Relaxed structures: Ia-3 Gd2O3(110) on P-43m Cu3TaS4(110)

1 cell of Gd2O3(110) on 2 of Cu3TaS4(110), with [1-11] along [1-11]; the film is strained by +1.7% and +1.7% in the plane and −1.1% along its normal. The learned potential PET-MAD placed the film on the substrate, for up to three pairs of terminations. DFT then relaxed up to 6 Å on each side of the interface, with the rest of the substrate held and the rest of the film rigid, and the same atoms of each slab alone.

The interface (30 Cu, 40 Gd, 60 O, 40 S and 10 Ta atoms), relaxed in r2SCAN+rVV10:
180
Lattice="5.4481 7.7047 0 -5.4481 7.7047 0 0 0 51.2" pbc="T T F"
S -1.277 4.212 6.807
S -1.277 11.917 6.807
Cu -2.478 6 7.258
Cu 2.97 6 7.258
Ta -2.707 3.852 8.623
Ta -2.707 11.557 8.623
S 1.366 2.035 8.666
Cu 0.016 3.923 8.721
S 1.366 9.74 8.666
Cu 0.016 11.628 8.721
S -4.046 5.798 8.808
S 1.402 5.798 8.808
S -1.412 3.804 10.539
S -1.412 11.508 10.539
Cu -2.795 9.622 10.583
Cu 2.653 9.622 10.583
Cu -2.67 5.724 10.659
Cu 2.778 5.724 10.659
S -1.395 7.703 10.658
S 4.054 7.703 10.658
Cu 0 0 12.537
S -4.057 5.819 12.537
S 1.391 5.819 12.537
Ta -2.724 7.705 12.537
Cu 0 7.705 12.537
Ta 2.724 7.705 12.537
S -4.057 9.59 12.537
S 1.391 9.59 12.537
S -1.391 7.705 14.423
S 4.057 7.705 14.423
S -1.391 3.852 14.504
Cu -2.724 5.779 14.463
Cu 2.724 5.779 14.463
Cu -2.724 9.631 14.463
Cu 2.724 9.631 14.463
S -1.391 11.557 14.504
S 1.391 1.967 16.39
Ta -2.724 3.852 16.39
Cu 0 3.852 16.39
Ta 2.724 3.852 16.39
S -4.057 5.738 16.39
S 1.391 5.738 16.39
S 1.391 9.672 16.39
Cu 0 11.557 16.39
S -1.391 3.852 18.275
Cu -2.724 5.779 18.316
Cu 2.724 5.779 18.316
Cu -2.724 9.631 18.316
Cu 2.724 9.631 18.316
S -1.391 11.557 18.275
S -1.391 7.705 18.357
S 4.057 7.705 18.357
Cu 0 0 20.242
S -4.057 5.819 20.242
S 1.391 5.819 20.242
Ta -2.724 7.705 20.242
Cu 0 7.705 20.242
Ta 2.724 7.705 20.242
S -4.057 9.59 20.242
S 1.391 9.59 20.242
Cu -2.677 5.73 22.144
Cu 2.77 5.731 22.078
S -1.377 7.688 22.117
S 4.049 7.696 22.132
S -1.386 11.524 22.148
S -1.434 3.772 22.191
Cu -2.732 9.595 22.201
Cu 2.63 9.597 22.233
S 1.301 5.735 23.866
Cu 0.04 3.777 23.968
Ta 2.739 3.9 24.046
Cu 0.065 11.708 23.972
S -3.89 5.804 24.124
Ta -2.661 3.851 24.156
S -3.974 9.676 24.155
S 1.352 9.751 24.191
Cu 2.505 6.045 25.672
S -1.342 12.146 25.761
S -1.207 3.912 25.924
Cu -2.546 5.702 26.17
O 2.319 6.666 27.409
O 1.583 2.976 27.636
O -3.623 6.4 27.609
Gd -4.403 8.608 27.637
Gd 0.683 12.002 27.589
Gd 0.991 8.568 27.653
O -0.521 6.952 27.829
Gd 0.659 5.006 27.901
O -0.551 10.127 27.864
O 2.184 10.545 27.886
O 4.826 8.47 29.027
Gd -2.143 10.725 29.185
O -0.567 12.609 29.262
O -1.011 4.549 29.39
Gd -2.04 6.614 29.373
Gd 3.388 6.656 29.433
O -3.193 8.654 29.474
O 1.895 8.362 29.708
Gd 3.408 10.23 29.669
O 1.934 4.914 29.752
Gd -4.798 8.29 31.098
O -0.563 6.881 31.152
O -1.029 10.414 31.172
Gd 0.263 4.731 31.332
O -3.506 6.316 31.257
Gd 0.307 12.41 31.348
O 1.949 10.814 31.372
O -0.52 2.534 31.496
O 4.473 6.749 31.475
Gd 0.615 8.826 31.53
O 1.934 4.626 32.868
Gd -2.079 6.897 32.952
O -3.604 8.734 32.959
O 2.274 8.408 33.088
Gd -2.097 10.491 33.184
Gd 3.352 10.492 33.183
O -1.017 4.872 33.278
Gd 3.334 6.38 33.414
O -0.589 12.251 33.41
O -0.677 8.654 33.499
Gd 0.626 4.457 34.827
O -3.188 6.55 34.895
O 1.819 10.724 34.892
O -0.686 2.457 34.995
O 4.761 6.956 35.118
Gd -4.486 8.559 35.057
Gd 0.987 8.559 35.059
O 1.809 6.393 35.229
O -3.206 10.573 35.215
Gd 0.635 12.667 35.286
O -0.686 8.471 36.615
Gd -2.106 3.042 36.701
O -0.59 4.888 36.706
O -1.012 12.261 36.831
Gd -2.097 6.638 36.931
Gd 3.353 6.638 36.93
O 2.273 8.722 37.031
O -3.6 8.389 37.156
Gd -2.087 10.235 37.158
O 1.944 12.512 37.246
O -0.987 2.708 38.646
Gd 0.621 8.313 38.575
O -0.55 14.59 38.633
O 1.944 6.323 38.742
Gd 0.292 4.719 38.804
Gd 0.269 12.422 38.802
O 1.94 3.117 38.864
Gd 0.63 1.117 39.035
O -1.001 6.727 38.965
O -0.564 10.259 38.97
O 1.932 12.344 40.304
Gd 3.372 6.917 40.394
O 1.862 8.751 40.378
O -3.17 8.403 40.56
Gd -2.107 10.498 40.615
Gd 3.352 10.489 40.599
O -1.041 12.587 40.694
Gd -2.138 6.355 40.82
O -0.623 4.545 40.872
O -0.662 0.977 40.95
O 1.793 3.049 42.332
O 2.166 6.568 42.262
Gd 0.565 12.162 42.261
O -0.68 10.196 42.357
Gd 0.924 8.583 42.477
O -0.71 6.935 42.571
Gd -4.432 8.583 42.583
O 2.22 10.555 42.57
O -3.633 6.391 42.663
Gd 0.546 4.929 42.851
O 4.709 8.519 43.927
O -0.726 12.637 43.939
Gd -2.183 10.858 43.993
Gd -2.124 6.645 44.136
Gd 3.256 6.609 44.141
O -1.268 4.543 44.222
O -2.799 8.714 44.274
Gd 3.369 10.108 44.309
O 1.915 8.473 44.449
O 1.988 4.859 44.522

The strained slab of Ia-3 Gd2O3(110) alone (40 Gd and 60 O atoms), relaxed in r2SCAN+rVV10:
100
Lattice="5.4481 7.7047 0 -5.4481 7.7047 0 0 0 30.24" pbc="T T F"
O 2.27 6.667 6.526
O 1.557 2.992 6.604
Gd 0.699 12.078 6.599
O -0.584 10.244 6.671
O -3.789 6.423 6.803
Gd -4.425 8.579 6.811
Gd 0.99 8.551 6.802
O 2.203 10.621 6.896
Gd 0.738 5.067 6.968
O -0.518 6.994 6.968
O 4.788 8.505 8.146
Gd -2.116 10.734 8.176
O -0.575 12.577 8.293
O -0.996 4.555 8.434
Gd -2.097 6.574 8.41
Gd 3.38 6.662 8.469
O -3.186 8.695 8.578
O 1.951 4.881 8.81
O 1.895 8.407 8.804
Gd 3.395 10.271 8.751
O -0.573 6.881 10.224
Gd -4.818 8.293 10.195
O -1.036 10.412 10.202
O -3.525 6.322 10.337
Gd 0.254 4.741 10.395
O 1.936 10.833 10.445
Gd 0.286 12.418 10.404
O 4.464 6.743 10.545
O -0.54 2.549 10.565
Gd 0.594 8.825 10.616
O 1.922 4.632 11.936
Gd -2.091 6.903 12.02
O -3.616 8.74 12.027
O 2.262 8.414 12.156
O -1.029 4.878 12.346
Gd -2.109 10.497 12.252
Gd 3.34 10.498 12.251
Gd 3.322 6.386 12.482
O -0.601 12.257 12.477
O -0.689 8.66 12.567
Gd 0.614 4.463 13.895
O -3.2 6.556 13.963
O 1.807 10.73 13.96
O -0.698 2.463 14.063
Gd -4.498 8.565 14.125
Gd 0.975 8.566 14.127
O 4.75 6.962 14.186
O 1.797 6.399 14.297
O -3.218 10.579 14.283
Gd 0.623 12.674 14.354
O -0.698 8.477 15.683
Gd -2.118 3.048 15.768
O -0.602 4.894 15.774
O -1.024 12.267 15.899
Gd -2.109 6.644 15.998
Gd 3.341 6.644 15.998
O 2.261 8.728 16.098
O -3.613 8.395 16.224
Gd -2.099 10.241 16.226
O 1.932 12.519 16.314
Gd 0.609 8.319 17.643
O -0.999 2.714 17.714
O -0.562 14.596 17.701
O 1.932 6.33 17.81
O 1.928 3.123 17.932
Gd 0.28 4.725 17.872
Gd 0.257 12.428 17.869
O -1.014 6.733 18.033
O -0.576 10.265 18.038
Gd 0.618 1.123 18.102
O 1.85 8.757 19.446
O 1.92 12.35 19.372
Gd 3.36 6.923 19.462
O -3.182 8.409 19.627
Gd -2.119 10.504 19.683
Gd 3.34 10.495 19.667
O -1.053 12.593 19.762
O -0.635 4.551 19.94
Gd -2.15 6.361 19.888
O -0.674 0.983 20.018
O 2.154 6.574 21.329
Gd 0.553 12.168 21.329
O 1.781 3.055 21.4
O -0.692 10.203 21.425
Gd 0.912 8.589 21.544
O -0.722 6.941 21.639
O 2.208 10.561 21.638
O -3.645 6.397 21.73
Gd -4.444 8.589 21.65
Gd 0.534 4.935 21.919
O 4.697 8.525 22.994
O -0.738 12.643 23.007
Gd -2.195 10.864 23.061
Gd 3.244 6.616 23.209
Gd -2.136 6.652 23.204
O -1.28 4.55 23.29
O -2.811 8.72 23.342
Gd 3.357 10.115 23.377
O 1.903 8.48 23.517
O 1.976 4.865 23.59

The interface (30 Cu, 40 Gd, 60 O, 40 S and 10 Ta atoms), relaxed in r2SCAN+rVV10:
180
Lattice="5.4481 7.7047 0 -5.4481 7.7047 0 0 0 50.4" pbc="T T F"
S -1.277 4.212 6.5
S -1.277 11.917 6.5
Cu -2.478 6 6.951
Cu 2.97 6 6.951
Ta -2.707 3.852 8.316
Ta -2.707 11.557 8.316
S 1.366 2.035 8.359
Cu 0.016 3.923 8.414
S 1.366 9.74 8.359
Cu 0.016 11.628 8.414
S -4.046 5.798 8.501
S 1.402 5.798 8.501
S -1.412 3.804 10.231
S -1.412 11.508 10.231
Cu -2.795 9.622 10.276
Cu 2.653 9.622 10.276
Cu -2.67 5.724 10.352
Cu 2.778 5.724 10.352
S -1.395 7.703 10.351
S 4.054 7.703 10.351
Cu 0 0 12.23
S -4.057 5.819 12.23
S 1.391 5.819 12.23
Ta -2.724 7.705 12.23
Cu 0 7.705 12.23
Ta 2.724 7.705 12.23
S -4.057 9.59 12.23
S 1.391 9.59 12.23
S -1.391 7.705 14.116
S 4.057 7.705 14.116
S -1.391 3.852 14.197
Cu -2.724 5.779 14.157
Cu 2.724 5.779 14.157
Cu -2.724 9.631 14.157
Cu 2.724 9.631 14.157
S -1.391 11.557 14.197
S 1.391 1.967 16.083
Ta -2.724 3.852 16.083
Cu 0 3.852 16.083
Ta 2.724 3.852 16.083
S -4.057 5.738 16.083
S 1.391 5.738 16.083
S 1.391 9.672 16.083
Cu 0 11.557 16.083
S -1.391 3.852 17.968
Cu -2.724 5.779 18.009
Cu 2.724 5.779 18.009
S -1.391 7.705 18.05
S 4.057 7.705 18.05
Cu -2.724 9.631 18.009
Cu 2.724 9.631 18.009
S -1.391 11.557 17.968
Cu 0 0 19.935
S -4.057 5.819 19.935
S 1.391 5.819 19.935
Ta -2.724 7.705 19.935
Cu 0 7.705 19.935
Ta 2.724 7.705 19.935
S -4.057 9.59 19.935
S 1.391 9.59 19.935
S -1.409 3.964 21.832
S -1.418 7.71 21.838
S 4.094 7.727 21.796
Cu -2.795 9.61 21.825
Cu 2.79 9.677 21.848
S -1.364 11.484 21.823
Cu -2.805 5.804 21.872
Cu 2.845 5.773 21.874
S 1.164 2.102 23.637
Cu 0.091 4.207 23.622
Cu 0.072 11.313 23.695
Ta -2.693 11.45 23.722
Ta -2.632 3.924 23.789
S 1.268 13.382 23.769
S 1.648 9.661 23.86
S 1.757 5.835 23.955
S -1.204 4.498 25.513
S -1.371 10.892 25.456
Cu -3.064 5.743 25.697
Cu 3.108 5.244 25.865
O -0.773 13.504 26.977
O -0.797 1.643 27.106
Gd 0.748 3.27 27.137
Gd 0.722 7.46 27.313
Gd -4.921 7.596 27.288
O 1.728 5.354 27.41
O -3.391 5.879 27.533
O 0.111 9.509 27.468
Gd 0.573 11.67 27.502
O -3.42 9.316 27.672
O -0.794 7.208 28.839
Gd 3.401 5.833 28.875
O -0.393 3.735 28.955
O 2.086 7.779 28.992
Gd -1.623 9.394 28.987
Gd 3.7 9.478 29.071
O 2.106 11.12 29.148
O -0.836 11.61 29.218
Gd -2.042 5.326 29.292
O 5 7.456 29.271
O -3.307 9.541 30.656
O 2.194 5.418 30.759
Gd 0.678 7.239 30.75
O -3.675 5.748 30.86
Gd 0.711 3.641 30.967
O -0.373 9.267 31.029
Gd 0.709 11.357 30.961
O -0.804 1.913 31.185
Gd -4.719 7.79 31.181
O -0.722 5.511 31.251
Gd -2.021 9.697 32.593
O 1.819 7.597 32.664
O 2.256 11.124 32.651
Gd -2.373 5.587 32.82
Gd 3.098 5.586 32.823
O -0.698 11.686 32.761
O 4.747 7.188 32.883
O 1.805 3.578 32.983
O -3.205 7.75 32.988
Gd 3.436 9.188 33.053
O -0.708 5.679 34.38
O -0.797 9.275 34.471
Gd 0.727 11.112 34.464
O -0.368 1.897 34.6
Gd -4.738 7.518 34.695
Gd 0.709 7.518 34.696
O -3.659 5.432 34.791
Gd 0.692 3.924 34.926
O 2.217 5.759 34.922
O 2.129 9.355 35.011
Gd -2.016 5.847 36.339
O 4.625 7.285 36.404
O -0.381 11.459 36.407
O -3.327 7.848 36.508
O 2.12 3.349 36.63
Gd 3.793 9.45 36.572
Gd -1.68 9.451 36.569
O -0.833 3.911 36.741
O -0.4 7.437 36.728
Gd 3.442 5.342 36.798
O 2.12 9.539 38.127
O -3.232 5.417 38.218
Gd -4.747 7.263 38.213
O 1.794 5.749 38.343
Gd 0.711 3.667 38.443
Gd 0.709 11.371 38.443
O -0.369 1.583 38.543
Gd 0.72 7.774 38.671
O -0.794 9.62 38.668
O -0.698 13.202 38.759
Gd 3.407 9.701 40.034
O 2.273 3.404 40.084
O -3.6 7.619 40.096
O -0.699 4.016 40.2
Gd -2.341 5.59 40.244
Gd 3.065 5.616 40.253
O -0.714 7.191 40.318
O 2.236 7.759 40.416
Gd -2.005 9.161 40.451
O 1.793 11.298 40.45
O -0.715 1.578 41.789
O -0.681 13.473 41.798
Gd 0.774 3.432 41.881
O -0.339 9.571 42.027
O 1.812 5.426 42.178
Gd 0.732 7.449 42.211
Gd -4.704 7.544 42.155
O -3.229 5.766 42.322
Gd 0.704 11.623 42.439
O -3.276 9.367 42.48
Gd 3.569 5.956 43.619
O 2.308 7.86 43.617
O -0.424 3.757 43.685
O -0.978 7.288 43.793
Gd 3.792 9.42 43.758
Gd -1.575 9.455 43.764
Gd -1.903 5.227 43.94
O 2.256 11.128 43.892
O 5.063 7.558 44.045
O -1.094 11.574 43.973

The strained slab of Ia-3 Gd2O3(110) alone (40 Gd and 60 O atoms), relaxed in r2SCAN+rVV10:
100
Lattice="5.4481 7.7047 0 -5.4481 7.7047 0 0 0 30.24" pbc="T T F"
O -0.676 13.414 6.52
O -0.79 1.625 6.589
Gd 0.681 3.287 6.717
O -0.048 9.578 6.782
O 1.538 5.403 6.858
Gd -4.846 7.475 6.9
Gd 0.654 7.504 6.922
O -3.348 5.799 7.109
Gd 0.622 11.705 7.065
O -3.428 9.408 7.174
Gd 3.339 5.784 8.242
O -0.836 7.267 8.44
O -0.428 3.704 8.511
O 2.063 7.794 8.519
Gd -1.65 9.448 8.531
Gd 3.712 9.441 8.615
O 2.102 11.062 8.736
Gd -2.084 5.322 8.846
O 4.97 7.422 8.804
O -0.848 11.613 8.758
O -3.327 9.532 10.186
O 2.193 5.408 10.262
Gd 0.673 7.229 10.308
O -3.694 5.743 10.42
Gd 0.7 3.647 10.523
Gd 0.685 11.357 10.513
O -0.385 9.275 10.577
O -0.812 1.895 10.728
Gd -4.744 7.774 10.73
O -0.713 5.507 10.82
Gd -2.034 9.692 12.14
O 1.806 7.592 12.211
O 2.243 11.119 12.197
O -0.711 11.681 12.307
Gd -2.386 5.582 12.366
Gd 3.085 5.581 12.369
O 4.734 7.183 12.429
O 1.792 3.573 12.53
O -3.219 7.745 12.535
Gd 3.423 9.183 12.599
O -0.72 5.674 13.927
O -0.81 9.271 14.018
Gd 0.714 11.108 14.01
O -0.381 1.892 14.147
Gd -4.751 7.513 14.242
Gd 0.696 7.514 14.242
O -3.672 5.428 14.337
Gd 0.679 3.92 14.473
O 2.204 5.754 14.468
O 2.116 9.35 14.558
Gd -2.029 5.843 15.886
O 4.612 7.281 15.95
O -0.394 11.454 15.954
O -3.34 7.843 16.054
Gd -1.693 9.446 16.116
Gd 3.78 9.445 16.118
O 2.107 3.344 16.177
O -0.846 3.907 16.288
Gd 3.429 5.337 16.344
O -0.413 7.432 16.274
O 2.107 9.534 17.674
O -3.245 5.412 17.764
Gd -4.761 7.258 17.759
O 1.781 5.744 17.89
Gd 0.699 3.662 17.989
Gd 0.696 11.367 17.989
O -0.382 1.578 18.089
Gd 0.707 7.77 18.217
O -0.807 9.616 18.214
O -0.711 13.197 18.305
O 2.26 3.4 19.63
O -3.613 7.615 19.642
Gd 3.394 9.696 19.581
O -0.712 4.011 19.747
Gd -2.354 5.585 19.79
Gd 3.052 5.611 19.799
O -0.727 7.186 19.864
O 2.223 7.754 19.962
Gd -2.018 9.156 19.997
O 1.78 11.293 19.997
O -0.728 1.573 21.336
O -0.694 13.468 21.344
Gd 0.761 3.427 21.428
O -0.352 9.566 21.573
O 1.799 5.421 21.724
Gd -4.717 7.539 21.702
Gd 0.719 7.445 21.758
O -3.242 5.762 21.868
O -3.289 9.362 22.027
Gd 0.691 11.618 21.985
O -0.437 3.752 23.231
Gd 3.556 5.952 23.166
O 2.295 7.855 23.164
O -0.991 7.283 23.339
Gd -1.588 9.45 23.311
Gd 3.779 9.415 23.304
O 2.243 11.123 23.439
Gd -1.916 5.223 23.486
O -1.107 11.569 23.519
O 5.05 7.553 23.591
